Relaxed structures: amorphous SiO2/HfO2 with an oxide layer of 50% Ga and 50% Pr

Each slab has the added oxide between SiO2 below and HfO2 above. Learned potentials melted, quenched and relaxed it. DFT then relaxed only its middle, for up to 12 steps.

A slab (Ga4Hf24O108Pr4Si24), relaxed in r2SCAN:
164
Lattice="10.5 0 0 0 10.5 0 0 0 29" pbc="T T F"
O 3.771 7.743 5.233
O 9.585 5.311 5.337
O 9.933 0.17 5.511
O 9.465 2.635 5.46
O 1.26 6.575 5.51
O 5.697 9.625 5.514
O 1.648 9.165 5.611
O 7.476 1.032 5.874
Si 2.315 7.725 5.929
O 9.752 8.157 5.89
O 6.062 6.858 6.004
Si 5.131 8.196 6.02
Si 10.224 6.617 6.075
Si 9.016 1.282 6.228
O 4.958 1.707 6.21
Si 0.182 9.459 6.227
Si 6.038 0.501 6.337
Si 9.757 3.975 6.265
O 5.662 4.224 6.579
O 0.708 3.971 6.982
Si 4.71 3.021 7.148
O 3.136 3.356 7.176
Si 5.891 5.716 7.178
O 8.655 4.036 7.453
O 2.402 7.455 7.54
O 9.818 6.382 7.646
O 4.741 8.423 7.591
O 9.345 1.273 7.848
O 0.458 9.829 7.803
O 6.136 0.165 7.896
Si 1.774 3.389 8.047
O 4.539 5.926 8.07
O 7.151 5.95 8.167
Si 8.667 5.42 8.287
Si 3.788 7.325 8.346
O 1.317 1.88 8.478
Si 0.189 0.711 8.637
O 5.104 2.772 8.693
Si 5.453 1.149 9.116
O 2.105 4.168 9.407
O 3.949 0.626 9.545
O 9.274 5.329 9.835
O 3.423 7.574 9.899
O 10.242 0.515 10.141
O 0.839 7.09 10.184
O 6.419 1.027 10.35
O 2.029 9.718 10.525
Si 2.062 8.08 10.65
Si 2.947 0.568 10.807
Si 10.441 5.877 10.857
Si 2.135 3.695 10.963
O 7.565 7.768 11.002
O 2.205 2.034 11.11
Pr 8.342 0.5 11.293
O 5.681 5.73 11.315
O 0.828 4.606 11.467
O 3.486 4.202 11.696
Si 6.241 7.162 11.781
O 5.244 8.41 11.966
O 9.709 6.649 12.137
O 3.81 0.209 12.177
O 2.127 7.77 12.243
Si 4.779 4.852 12.412
Si 8.535 7.732 12.37
O 8.007 2.285 12.599
O 8.732 9.212 12.929
Si 4.709 9.584 12.941
O 5.691 3.636 13.083
O 7.215 6.963 13.181
O 4.435 5.933 13.514
O 1.207 9.928 13.538
Si 7.169 3.137 13.62
Si 2.062 8.567 13.632
O 5.822 10.32 13.826
O 3.662 8.838 13.996
O 8.101 4.327 14.298
Ga 7.702 6.05 14.818
O 2.058 2.236 14.881
O 1.56 7.633 14.873
O 9.618 1.534 15.05
O 6.922 2.265 15.034
Hf 0.93 0.607 15.076
O 8.897 7.375 15.151
Pr 4.54 1.479 15.262
Pr 7.853 10.3 15.3
Pr 3.911 6.658 15.54
Ga 8.69 2.959 15.883
O 3.029 4.678 15.945
O 6.248 5.852 15.874
Ga 10.492 7.832 15.873
O 2.664 10.459 15.989
O 10.175 4.218 16.078
O 10.241 9.694 16.186
Hf 1.563 3.558 16.324
O 5.902 0.105 16.576
O 8.002 4 17.407
O 8.524 1.504 17.488
O 3.929 1.981 17.525
O 0.36 6.96 17.462
O 1.056 1.704 17.616
O 4.699 6.529 17.779
Hf 2.777 0.228 17.946
Hf 6.41 5.428 17.873
O 8.084 6.533 17.878
O 8.024 9.46 17.856
Hf 9.748 5.166 17.98
O 1.134 4.401 18.157
Hf 9.825 10.427 18.219
Ga 6.191 10.244 18.332
O 4.18 9.421 18.427
O 1.263 9.506 18.445
O 6.091 3.726 19.013
Hf 7.964 2.553 19.12
Hf 0.885 7.712 19.33
Hf 4.382 2.673 19.379
Hf 1.071 2.822 19.428
O 9.602 3.727 19.445
Hf 4.585 7.683 19.373
Hf 8.024 7.9 19.371
O 6.289 1.188 19.591
O 6.292 8.903 19.621
O 9.716 8.961 19.658
O 2.731 1.193 19.8
O 9.746 1.219 19.783
O 2.864 3.754 19.755
O 6.306 6.406 19.785
O 9.825 6.394 19.795
O 2.71 6.959 19.763
O 4.507 2.343 21.445
O 8.005 2.345 21.448
O 1.001 2.344 21.452
O 1.006 7.595 21.462
O 4.508 7.596 21.462
O 8.01 7.598 21.463
O 1.008 5.069 21.649
O 4.507 5.069 21.645
O 1.006 10.317 21.649
O 4.506 10.316 21.648
O 8.007 5.072 21.65
O 8.006 10.317 21.656
Hf 2.756 0.933 21.932
Hf 6.256 0.932 21.933
Hf 9.755 0.935 21.938
Hf 2.758 6.186 21.943
Hf 6.257 6.187 21.942
Hf 9.758 6.187 21.944
Hf 1.006 3.598 23.036
Hf 4.506 3.596 23.03
Hf 8.005 3.596 23.034
Hf 8.006 8.849 23.048
Hf 1.006 8.851 23.044
Hf 4.505 8.851 23.045
O 2.757 2.305 23.401
O 6.255 2.302 23.403
O 9.752 2.304 23.409
O 2.756 7.557 23.416
O 6.258 7.554 23.418
O 9.759 7.557 23.419
O 2.758 4.745 23.463
O 6.254 4.744 23.463
O 9.756 4.745 23.464
O 2.756 10 23.466
O 6.253 9.998 23.47
O 9.757 10 23.47

A slab (Ga4Hf24O108Pr4Si24), relaxed in r2SCAN:
164
Lattice="10.5 0 0 0 10.5 0 0 0 29" pbc="T T F"
O 0.125 0.099 5.189
O 0.422 7.996 5.246
O 2.744 9.601 5.395
O 8.546 9.056 5.492
O 8.246 1.367 5.613
Si 1.164 9.407 5.654
O 7.656 3.997 5.797
O 8.871 6.288 5.756
Si 9.131 0.048 5.895
Si 9.46 7.758 5.976
O 4.395 0.877 6.345
O 6.388 6.367 6.332
O 4.925 8.612 6.41
Si 7.702 5.45 6.532
Si 7.792 2.586 6.602
Si 3.871 9.848 6.58
O 3.899 6.18 7.053
Si 5.206 7.167 7.093
O 3.931 3.467 7.157
O 6.352 2.299 7.256
O 1.158 9.436 7.266
Si 4.771 2.083 7.388
O 9.299 10.493 7.525
O 9.624 7.905 7.612
O 8.867 2.793 7.814
Si 3.706 4.853 7.988
O 7.91 5.144 8.137
Si 10.282 9.322 8.072
O 3.472 9.816 8.168
O 2.251 5.004 8.687
O 5.641 7.363 8.658
O 4.45 1.598 8.902
Si 8.786 3.986 8.925
O 4.821 4.95 9.189
O 10.213 4.666 9.322
Si 3.754 0.229 9.465
O 10.446 9.574 9.633
Si 1.228 4.475 9.847
Si 5.083 6.425 9.832
O 2.421 0.646 10.238
O 7.994 3.42 10.179
O 1.293 2.918 10.267
O 3.623 6.993 10.32
O 4.604 9.908 10.585
O 6.056 6.459 11.131
Si 9.938 10.001 11.095
O 8.406 0.008 11.184
Si 1.645 1.658 11.231
O 1.683 5.345 11.167
Si 2.737 6.502 11.585
O 0.38 0.703 11.717
Si 7.564 3.608 11.738
O 5.982 3.769 11.887
O 10.013 8.63 11.928
O 1.951 7.735 12.249
Si 4.854 9.895 12.191
O 6.062 0.516 12.35
O 8.492 4.766 12.345
Si 7.708 0.659 12.505
O 2.413 2.147 12.548
O 7.971 2.24 12.551
Si 5.401 6.783 12.571
O 3.909 6.069 12.684
O 5.218 8.399 12.699
Si 0.498 7.917 12.974
Pr 4.669 2.496 13.171
O 3.779 10.476 13.213
O 10.428 6.528 13.531
Ga 9.571 4.91 13.752
O 8.12 10.451 13.853
O 6.168 6.499 13.96
O 0.634 8.866 14.269
Pr 1.85 0.348 14.562
O 10.472 3.63 14.598
O 6.01 4.077 14.885
Si 6.806 5.467 15.095
O 8.412 5.543 15.086
O 10.008 1.292 15.543
O 4.391 2.005 15.451
Ga 8.387 0.445 15.592
Pr 4.416 7.691 15.731
Si 0.215 2.729 15.89
Pr 9.991 7.392 15.855
O 1.784 2.222 16.028
Ga 4.666 3.787 16.208
O 3.728 5.366 16.205
O 0.949 5.668 16.171
O 2.695 9.29 16.161
O 8.543 9.246 16.288
O 6.971 1.395 16.436
Ga 5.179 0.657 16.479
O 6.419 6.161 16.521
O 5.715 9.406 16.465
O 0.089 3.198 17.475
Hf 2.092 5.737 17.634
O 5.523 3.391 17.783
O 0.91 7.675 17.848
O 3.702 0.735 17.851
O 3.489 7.387 17.926
O 1.017 0.294 18.042
O 8.753 7.282 17.989
Hf 7.571 9.228 18.03
O 8.725 0.564 18.156
Hf 1.931 2.116 18.154
O 2.894 3.89 18.174
O 8.161 3.988 18.184
Hf 2.212 9.179 18.154
Hf 7.234 2.113 18.444
Hf 7.313 5.85 18.397
O 6.289 0.152 18.752
O 6.31 7.768 18.785
O 0.555 5.507 19.21
Hf 4.465 3.874 19.536
Hf 9.826 3.874 19.451
Hf 10.079 0.364 19.598
O 5.76 5.473 19.587
Hf 4.591 7.233 19.627
Hf 10.107 7.394 19.553
Hf 4.634 0.611 19.669
O 0.596 2.23 19.725
O 5.804 2.296 19.942
O 0.735 9.11 19.869
O 8.641 9.119 19.914
O 3.607 9.196 19.869
O 3.234 2.119 20.01
O 3.312 5.679 20.045
O 8.563 2.196 20.063
O 8.617 5.721 20.061
O 4.482 0.412 21.686
O 9.734 0.413 21.698
O 4.482 3.919 21.691
O 9.733 3.915 21.699
O 4.481 7.411 21.688
O 9.735 7.41 21.698
O 1.955 0.411 21.884
O 7.207 0.413 21.888
O 1.953 3.915 21.878
O 7.208 3.913 21.888
O 1.952 7.409 21.884
O 7.206 7.413 21.89
Hf 3.071 2.164 22.166
Hf 8.324 2.163 22.178
Hf 3.073 5.663 22.171
Hf 8.324 5.665 22.182
Hf 3.07 9.161 22.168
Hf 8.322 9.163 22.18
Hf 0.489 0.411 23.279
Hf 5.732 0.411 23.273
Hf 0.49 3.912 23.28
Hf 5.736 3.913 23.276
Hf 0.487 7.41 23.282
Hf 5.732 7.412 23.276
O 4.439 2.164 23.64
O 4.438 5.671 23.649
O 4.439 9.164 23.641
O 1.637 2.165 23.695
O 6.881 2.163 23.7
O 9.694 2.163 23.653
O 1.636 5.658 23.702
O 6.88 5.661 23.704
O 9.691 5.668 23.659
O 1.637 9.159 23.701
O 6.881 9.163 23.704
O 9.695 9.164 23.651

A slab (Ga4Hf24O108Pr4Si24), relaxed in r2SCAN:
164
Lattice="10.5 0 0 0 10.5 0 0 0 29" pbc="T T F"
O 7.008 1.477 5.244
O 7.602 4.289 5.277
O 7.91 9.407 5.33
O 3.692 1.853 5.444
O 3.615 4.779 5.545
O 8.846 6.849 5.503
O 2.352 7.379 5.62
O 5.194 10.15 5.648
O 0.074 8.82 5.853
O 2.514 9.981 5.946
Si 6.789 10.482 5.889
Si 7.038 2.917 6.014
Si 7.943 5.652 6.149
Si 9.007 8.393 6.055
Si 3.836 0.393 6.198
Si 3.943 3.288 6.199
Si 1.629 8.667 6.341
Si 2.973 6.073 6.367
O 6.534 6.389 6.462
O 5.534 3.272 6.555
O 1.665 5.462 7.118
O 8.116 2.613 7.18
O 2.869 3.189 7.429
O 4.109 6.675 7.373
O 8.678 5.124 7.514
O 6.96 10.434 7.509
O 0.127 3.354 7.732
O 8.649 8.45 7.654
O 3.984 0.674 7.804
Si 5.672 6.67 7.793
Si 1.584 4.051 7.897
Si 9.042 3.619 8.028
O 1.655 8.47 7.967
Si 7.398 9.168 8.43
O 6.181 8.06 8.489
O 5.913 5.393 8.761
Si 3.86 1.024 9.361
O 1.634 4.417 9.502
O 8.749 3.568 9.597
O 3.415 2.521 9.723
Pr 1.668 7.248 9.862
O 7.866 9.445 9.939
O 2.777 0.048 10.062
O 5.274 0.886 10.163
O 3.823 5.113 10.192
Si 5.465 5.138 10.266
Si 2.862 3.824 10.445
O 8.569 1.254 10.715
Si 8.995 2.791 11.002
O 6.021 3.839 10.984
O 5.724 6.518 11.07
O 10.464 6.862 11.212
Si 8.108 10.33 11.273
O 0.029 2.864 11.375
O 2.416 8.656 11.692
Si 2.629 10.272 11.673
Si 5.386 0.814 11.786
O 2.664 3.528 11.997
O 6.709 10.472 12.098
O 8.062 3.323 12.21
O 4.08 0.073 12.373
O 1.525 0.642 12.396
O 9.118 9.769 12.407
Ga 1.234 2.411 12.595
Si 6.501 3.559 12.632
Si 5.146 6.452 12.583
O 5.517 2.166 12.723
O 3.519 6.279 12.675
Si 10.149 6.61 12.765
O 9.931 5.066 13.138
O 5.676 4.971 13.157
O 5.584 7.735 13.338
Ga 2.726 7.789 13.332
O 8.896 7.457 13.475
O 0.95 7.171 13.628
Si 8.904 9.052 13.859
O 1.359 3.138 14.27
Pr 3.598 4.031 14.303
O 6.842 3.261 14.423
O 7.569 9.464 14.63
Ga 0.02 4.316 14.671
O 2.627 8.678 14.898
O 10.064 9.299 14.952
Pr 6.161 0.799 15.268
Ga 0.946 8.151 15.312
Pr 6.367 7.388 15.408
O 9.265 3.099 15.451
O 4.259 5.868 15.518
Si 7.786 3.839 15.579
O 4.411 2.491 15.721
O 0.321 5.729 15.78
O 7.957 5.414 15.882
O 5.163 9.291 15.921
O 7.367 3.161 17.023
O 0.355 7.93 17.094
O 8.024 0.545 17.219
O 0.115 0.683 17.238
Hf 9.586 6.109 17.239
O 2.568 4.137 17.317
O 8.207 7.807 17.258
O 2.891 0.663 17.436
O 5.362 0.826 17.43
Hf 3.855 5.886 17.434
O 2.946 7.766 17.437
Hf 9.478 9.517 17.549
Hf 9.393 2.271 17.563
Hf 4.132 9.52 17.568
Hf 4.115 2.493 17.734
O 5.533 7.03 17.748
O 9.947 4.183 17.78
O 5.116 4.397 18.004
Hf 6.743 0.635 18.9
Hf 1.504 0.685 18.878
Hf 6.807 3.955 18.904
Hf 1.292 4.215 18.905
Hf 6.941 7.736 18.902
Hf 1.55 7.769 18.896
O 0.29 6.136 18.951
O 5.645 9.37 18.973
O 0.341 2.365 19.066
O 0.313 9.444 19.088
O 7.815 5.833 19.201
O 5.62 2.348 19.273
O 8.17 2.33 19.301
O 2.814 5.915 19.34
O 8.185 9.451 19.302
O 2.814 2.446 19.367
O 2.856 9.438 19.395
O 6.945 0.646 21.012
O 1.696 0.663 21.012
O 6.946 4.146 21.006
O 1.696 4.157 21.006
O 6.946 7.649 21.01
O 1.695 7.665 21.009
O 4.225 0.654 21.205
O 9.475 0.656 21.208
O 4.225 4.154 21.202
O 9.475 4.154 21.208
O 4.225 7.657 21.204
O 9.473 7.659 21.209
Hf 3.11 2.404 21.491
Hf 8.361 2.403 21.493
Hf 3.113 5.905 21.487
Hf 8.363 5.903 21.493
Hf 3.108 9.406 21.494
Hf 8.359 9.406 21.496
Hf 5.694 0.649 22.596
Hf 0.446 0.659 22.599
Hf 5.698 4.149 22.592
Hf 0.45 4.156 22.594
Hf 5.696 7.649 22.595
Hf 0.448 7.659 22.596
O 1.743 2.412 22.968
O 4.549 2.402 23.019
O 6.99 2.397 22.964
O 9.8 2.408 23.024
O 1.746 5.909 22.96
O 4.552 5.902 23.016
O 6.995 5.893 22.965
O 9.805 5.908 23.019
O 1.741 9.41 22.969
O 4.548 9.402 23.022
O 6.99 9.394 22.97
O 9.798 9.411 23.025

A slab (Ga4Hf24O108Pr4Si24), relaxed in r2SCAN:
164
Lattice="10.5 0 0 0 10.5 0 0 0 29" pbc="T T F"
O 9.705 2.914 5.343
O 0.666 5.363 5.261
O 2.442 7.147 5.63
O 4.953 0.424 5.701
O 10.183 0.298 5.77
O 7.594 1.298 5.781
O 0.193 8.203 5.867
O 2.316 9.972 5.867
Si 9.18 1.547 6.119
Si 10.303 4.247 6.076
O 4.221 5.457 6.109
Si 0.956 6.766 6.084
O 5.508 2.968 6.236
O 4.506 8.368 6.329
Si 0.749 9.684 6.333
Si 6.073 1.426 6.383
O 6.653 5.391 6.374
Si 3.874 9.891 6.404
O 9.153 5.271 6.535
Si 3.725 6.947 6.566
Si 5.353 4.503 6.753
O 0.578 3.699 7.397
Si 7.882 5.614 7.38
O 9.308 1.839 7.718
O 0.909 6.389 7.683
O 6.154 0.969 7.949
O 7.91 7.113 8.03
O 0.769 9.697 7.966
O 3.804 10.355 7.968
O 3.369 6.848 8.163
O 5.13 4.514 8.374
Si 10.492 2.656 8.493
O 7.689 4.542 8.601
Si 4.909 0.551 8.918
O 1.204 1.643 8.871
Si 2.011 6.292 8.869
Si 0.786 0.14 9.327
Si 6.304 4.789 9.454
O 2.185 4.872 9.647
Si 7.779 7.09 9.661
O 9.674 2.997 9.845
O 4.824 1.821 9.93
O 6.357 6.333 9.933
O 1.411 7.316 10.008
O 5.27 9.855 9.957
O 9.832 0.358 10.077
O 8.926 6.147 10.39
O 7.906 8.533 10.353
O 7.47 1.484 10.497
O 1.819 10.251 10.51
Si 9.066 1.687 10.63
O 6.276 3.834 10.726
Si 6.08 2.234 10.902
Si 2.252 4.465 11.243
Si 5.029 9.334 11.471
Si 1.369 7.201 11.604
O 4.591 7.834 11.582
O 3.461 3.55 11.652
O 0.848 3.815 11.679
O 2.316 5.934 12.03
Si 9.048 6.147 12.01
Si 7.875 8.716 11.988
Si 2.227 10.11 12.084
O 9.337 2.09 12.206
O 3.854 10.284 12.213
O 10.45 6.934 12.343
O 6.497 9.582 12.256
O 1.909 8.508 12.361
O 5.84 2.038 12.494
O 7.892 7.15 12.565
Si 10.174 3.437 12.72
O 9.11 4.693 12.702
O 9.045 9.547 12.678
Ga 4.591 3.317 13.049
O 1.479 0.433 13.237
Pr 3.904 7.128 13.648
O 5.074 4.994 13.683
Pr 7.7 0.532 14.114
O 0.238 3.082 14.162
O 5.135 8.815 14.502
Ga 0.83 1.463 14.727
O 4.032 2.759 14.719
Pr 10.321 8.697 14.74
O 2.152 8.23 14.989
O 7.94 8.842 15.114
Pr 4.137 0.212 15.416
O 9.783 0.608 15.403
Hf 4.519 4.518 15.581
O 3.046 5.738 15.622
Ga 6.357 8.215 15.736
O 6.309 1.124 15.786
O 2.045 1.139 16.014
O 5.883 6.362 16.061
O 0.051 6.893 16.162
Hf 2.296 7.274 16.738
O 3.1 9.189 17.247
O 5.7 9.284 17.166
Ga 9.599 0.706 17.416
O 4.805 4.138 17.526
O 0.704 4.417 17.545
O 0.511 9.716 17.562
O 8.129 10.074 17.688
Hf 6.439 0.82 17.797
O 4.304 1.018 17.767
O 8.227 2.103 17.841
O 7.874 5.159 17.823
Hf 9.932 5.884 17.751
Hf 2.193 0.56 17.97
Hf 5.861 5.94 18.085
O 4.03 6.977 18.077
O 0.417 1.669 18.298
O 1.231 6.944 18.466
Hf 4.478 8.812 18.808
O 9.309 7.468 18.947
O 6.305 7.533 19.13
Hf 1.032 3.433 19.209
Hf 7.795 3.57 19.152
O 2.61 2.044 19.328
O 6.151 2.248 19.264
Hf 4.302 3.111 19.265
Hf 0.587 8.637 19.268
Hf 7.863 8.838 19.265
O 2.525 9.687 19.622
O 6.115 10.041 19.623
O 9.655 4.409 19.669
O 2.72 4.508 19.7
O 6.053 4.698 19.716
O 9.572 9.913 19.812
O 0.863 8.697 21.339
O 7.856 8.698 21.343
O 0.854 3.446 21.358
O 4.357 3.444 21.353
O 7.855 3.448 21.352
O 4.357 8.695 21.35
O 0.86 0.727 21.536
O 4.361 0.723 21.549
O 7.858 0.725 21.544
O 0.862 5.972 21.542
O 4.359 5.971 21.543
O 7.86 5.975 21.541
Hf 2.61 4.856 21.836
Hf 6.11 4.858 21.832
Hf 9.608 4.86 21.837
Hf 2.609 10.109 21.828
Hf 6.11 10.11 21.834
Hf 9.609 10.112 21.822
Hf 0.858 2.192 22.938
Hf 4.36 2.195 22.938
Hf 7.859 2.196 22.936
Hf 0.862 7.449 22.926
Hf 4.361 7.442 22.933
Hf 7.861 7.447 22.928
O 2.609 3.488 23.312
O 6.107 3.489 23.307
O 9.603 3.492 23.314
O 2.604 8.741 23.303
O 6.113 8.738 23.306
O 9.611 8.743 23.293
O 2.606 1.046 23.357
O 6.112 1.046 23.364
O 9.611 1.048 23.354
O 2.612 6.298 23.358
O 6.11 6.296 23.356
O 9.611 6.303 23.356

A slab (Ga4Hf24O108Pr4Si24), relaxed in r2SCAN:
164
Lattice="10.5 0 0 0 10.5 0 0 0 29" pbc="T T F"
O 9.567 7.525 5.075
O 6.724 8.22 5.054
O 1.742 6.793 5.531
O 4.538 7.1 5.575
Si 8.147 7.855 5.843
Si 5.357 8.448 5.992
Si 0.199 6.823 6.053
O 7.968 3.675 6.224
O 10.166 5.298 6.303
Si 3.17 6.574 6.303
O 4.016 9.436 6.334
O 6.979 1.038 6.516
O 5.403 3.307 6.504
O 3.407 5.007 6.555
O 8.493 9.266 6.625
O 7.877 6.436 6.688
Si 6.842 2.643 6.852
Si 8.683 5.002 6.909
O 6.141 8.973 7.349
Si 7.304 10.127 7.337
Si 4.506 4.257 7.47
O 0.11 7.643 7.455
O 3.148 7.397 7.708
Si 3.329 9.028 7.783
O 1.824 9.548 8.032
O 5.345 5.358 8.384
O 6.963 2.756 8.462
O 3.683 3.305 8.482
O 8.854 4.557 8.483
Si 0.592 8.653 8.619
O 7.638 0.006 8.863
O 9.391 1.949 9.109
O 4.172 9.455 9.098
O 10.077 9.801 9.103
Si 8.44 3.242 9.264
Si 9.066 0.415 9.558
Si 2.827 3.764 9.914
O 1.163 3.881 10.008
Si 4.999 5.674 9.98
O 0.956 7.853 9.952
O 3.387 5.295 10.094
O 5.257 7.275 10.249
Si 4.673 8.788 10.518
Pr 5.352 1.701 10.833
O 8.921 3.606 10.785
O 10.04 5.867 10.82
O 5.873 4.731 10.936
O 3.337 2.704 10.996
Si 10.425 4.308 11.031
O 5.59 9.942 11.098
O 9.036 0.342 11.164
Si 0.177 7.265 11.236
O 3.377 8.543 11.502
O 9.453 8.241 11.715
Si 9.193 9.72 12.338
O 1.327 7.01 12.356
O 0.395 4.085 12.564
Si 2.906 7.458 12.581
O 6.47 1.796 12.734
O 3.775 6.129 12.742
O 7.882 9.977 13.244
Pr 6.148 5.355 13.283
O 0.004 9.96 13.268
Si 7.469 1.019 13.679
O 8.274 4.778 13.734
O 8.854 1.835 13.959
O 4.636 3.728 14.041
Pr 2.35 4.717 14.016
O 2.766 8.04 14.091
Hf 9.688 3.676 14.274
O 4.7 9.836 14.519
O 1.277 2.709 14.597
Si 0.465 9.886 14.796
O 2.043 10.415 14.805
Si 3.295 9.265 14.972
O 5.86 6.693 15.176
O 7.017 0.918 15.287
O 0.217 5.215 15.427
Si 4.761 3.159 15.545
O 0.361 8.48 15.577
O 8.348 7.407 15.739
O 10.311 0.459 15.844
O 4.219 1.605 15.764
Ga 5.489 0.064 16.021
Hf 2.107 1.777 16.038
Ga 10.031 6.844 15.956
Ga 8.657 1.411 16.14
O 3.338 3.802 16.145
Si 6.804 7.42 16.224
O 9.262 3.126 16.282
O 6.131 3.445 16.298
O 3.233 9.043 16.548
O 6.467 9.031 16.58
O 1.301 2.99 17.386
Hf 10.153 4.358 17.737
O 2.287 6.156 17.665
O 8.36 0.602 17.796
O 10.216 6.577 17.817
O 6.682 6.959 17.829
O 1.751 0.621 17.918
Pr 10.289 9.482 17.905
O 5.056 0.279 17.957
Ga 6.599 4.13 17.977
Hf 3.01 4.43 18.102
O 8.249 4.89 18.077
O 4.964 4.907 18.276
Hf 3.128 9.527 18.471
Hf 6.575 9.138 18.691
O 4.6 8.309 18.899
O 8.54 8.576 18.871
O 6.649 2.628 19.114
O 9.803 2.838 19.11
O 1.557 8.489 19.11
O 1.255 4.328 19.236
O 3.33 2.67 19.264
Hf 1.253 2.038 19.419
Hf 1.346 6.495 19.462
Hf 8.268 6.615 19.465
Hf 4.947 1.535 19.61
Hf 8.399 1.521 19.591
Hf 5.137 6.51 19.608
O 10.249 0.495 19.948
O 3.365 0.221 20.097
O 6.694 0.231 20.069
O 6.748 5.341 20.119
O 3.237 5.732 20.062
O 10.037 5.826 20.136
O 6.654 7.832 20.184
O 1.443 1.485 21.723
O 4.955 1.487 21.72
O 8.448 1.492 21.72
O 1.452 6.735 21.715
O 4.947 6.737 21.718
O 8.447 6.74 21.715
O 1.449 4.205 21.911
O 4.948 4.208 21.908
O 8.448 4.213 21.915
O 1.446 9.458 21.913
O 4.947 9.459 21.917
O 8.447 9.463 21.911
Hf 3.197 0.072 22.203
Hf 6.697 0.078 22.205
Hf 10.197 0.078 22.204
Hf 3.198 5.324 22.198
Hf 6.697 5.326 22.198
Hf 10.199 5.324 22.198
Hf 1.447 2.739 23.306
Hf 4.949 2.74 23.302
Hf 8.447 2.74 23.307
Hf 1.446 7.985 23.301
Hf 4.946 7.987 23.304
Hf 8.446 7.99 23.3
O 3.2 1.443 23.673
O 6.702 1.445 23.68
O 10.195 1.444 23.681
O 3.198 3.885 23.728
O 6.695 3.888 23.727
O 10.199 3.887 23.73
O 3.198 6.691 23.673
O 6.696 6.694 23.672
O 10.2 6.694 23.669
O 3.194 9.134 23.732
O 6.697 9.136 23.73
O 10.195 9.135 23.728

A slab (Ga4Hf24O108Pr4Si24), relaxed in r2SCAN:
164
Lattice="10.5 0 0 0 10.5 0 0 0 29" pbc="T T F"
O 8.241 4.316 5.151
O 5.349 4.508 5.284
O 0.232 5.026 5.27
O 10.277 2.437 5.673
O 2.716 5.594 5.684
O 0.695 7.567 5.741
Si 9.689 3.949 5.857
O 0.072 10.287 5.919
Si 6.854 4.629 5.966
O 8.18 1.117 6.113
Si 1.188 6.043 6.088
O 2.595 9.152 6.1
Si 3.985 4.705 6.209
O 5.634 1.477 6.333
O 3.477 3.138 6.448
Si 0.996 9.025 6.407
Si 9.772 1.103 6.471
O 6.851 6.189 6.476
O 5.046 8.304 6.912
Si 7.044 1.832 7.028
Si 4.295 1.884 7.145
O 6.988 3.467 7.117
Si 3.743 9.258 7.249
Si 5.669 6.847 7.415
O 3.729 0.395 7.462
O 9.613 4.097 7.484
O 4.532 5.652 7.46
O 0.929 5.877 7.699
O 0.747 9.041 8.018
O 9.845 1.242 8.122
O 7.288 1.22 8.524
O 4.702 2.615 8.529
Si 10.188 5.199 8.522
O 3.22 8.6 8.642
O 8.268 8.889 8.728
O 8.946 6.193 8.807
O 6.398 7.083 8.84
Ga 8.654 0.181 8.989
Si 8 7.391 9.195
Si 1.707 8.755 9.333
O 0.177 4.655 9.946
Si 4.967 2.08 10.038
O 5.011 0.508 10.168
O 1.594 7.381 10.199
O 1.289 9.915 10.439
O 9.43 2.487 10.623
O 8.138 0.171 10.846
O 6.182 2.873 10.796
O 7.972 7.388 10.813
Pr 6.041 9.195 10.798
O 3.686 2.648 10.864
O 2.886 5.236 11.052
Si 10.373 3.681 11.194
Si 2.319 6.704 11.504
Si 2.859 3.732 11.623
Si 8.864 1.369 11.653
O 1.353 3.149 11.722
O 7.398 4.906 11.755
Si 0.695 9.972 11.976
Si 6.843 3.438 12.132
Si 7.643 6.465 12.133
O 3.511 7.606 12.073
O 10.309 8.643 12.235
O 10.204 0.728 12.315
O 9.805 4.217 12.566
O 1.126 6.408 12.636
O 6.325 7.205 12.61
O 7.842 2.206 12.675
O 5.256 9.558 12.806
O 8.911 6.64 13.1
O 1.892 9.982 13.053
O 3.273 3.818 13.226
Si 10.359 7.343 13.19
O 5.89 3.675 13.463
Ga 4.765 7.639 13.492
Si 4.553 4.398 14.116
Pr 0.867 3.972 14.184
O 4.468 5.964 14.242
Ga 5.077 10.348 14.361
Si 2.006 10.332 14.641
O 3.401 0.707 14.741
O 0.103 7.593 14.749
O 0.779 0.706 15.117
O 4.938 8.635 15.17
O 5.799 1.12 15.372
O 9.842 2.938 15.399
O 4.344 3.769 15.604
O 2.279 8.998 15.553
Pr 7.515 2.76 15.669
O 1.715 5.556 15.846
O 7.3 4.973 16.116
O 2.093 2.815 16.326
Hf 1.2 7.415 16.393
Hf 4.095 1.767 16.489
Hf 0.23 1.751 16.775
Ga 4.025 8.867 16.758
Hf 2.951 4.588 17.062
O 3.348 0.133 17.437
O 5.793 2.469 17.446
O 8.785 2.019 17.529
O 3.024 7.429 17.516
O 0.138 10.365 17.653
O 4.653 5.6 17.782
Hf 6.641 5.587 17.75
O 10.459 6.914 17.82
O 5.334 9.394 18.105
O 3.553 2.877 18.394
O 0.501 2.84 18.591
O 7.642 7.07 18.623
O 7.256 4.159 18.982
O 2.217 5.044 18.95
Hf 5.609 2.867 19.347
Hf 8.92 2.79 19.377
Hf 9.379 6.582 19.392
Hf 3.652 9.964 19.416
Hf 3.594 6.475 19.454
O 2.068 8.724 19.534
Hf 0.527 10.007 19.488
Pr 7.08 9.874 19.558
O 7.215 1.638 19.707
Hf 2.076 2.915 19.74
O 2.06 0.921 19.779
O 9.765 4.689 20.048
O 4.771 1.073 20.085
O 9.81 1.081 20.137
O 4.685 4.737 20.121
O 4.631 8.153 20.112
O 9.752 8.425 20.072
O 3.277 2.961 21.698
O 8.527 2.954 21.699
O 3.276 6.456 21.698
O 8.526 6.458 21.698
O 3.275 9.954 21.697
O 8.525 9.957 21.7
O 0.557 2.955 21.895
O 5.805 2.956 21.896
O 0.554 6.452 21.895
O 5.805 6.457 21.894
O 0.552 9.954 21.895
O 5.806 9.957 21.895
Hf 4.693 1.205 22.179
Hf 9.941 1.206 22.181
Hf 4.691 4.707 22.182
Hf 9.941 4.703 22.182
Hf 4.691 8.207 22.18
Hf 9.94 8.203 22.181
Hf 2.029 2.955 23.285
Hf 7.279 2.955 23.285
Hf 2.029 6.453 23.285
Hf 7.277 6.456 23.284
Hf 2.027 9.954 23.282
Hf 7.279 9.956 23.286
O 0.884 1.206 23.708
O 3.325 1.207 23.65
O 6.133 1.205 23.71
O 8.576 1.209 23.657
O 0.882 4.704 23.711
O 3.325 4.709 23.657
O 6.132 4.707 23.709
O 8.573 4.707 23.653
O 0.884 8.204 23.705
O 3.326 8.205 23.655
O 6.134 8.208 23.708
O 8.576 8.206 23.657
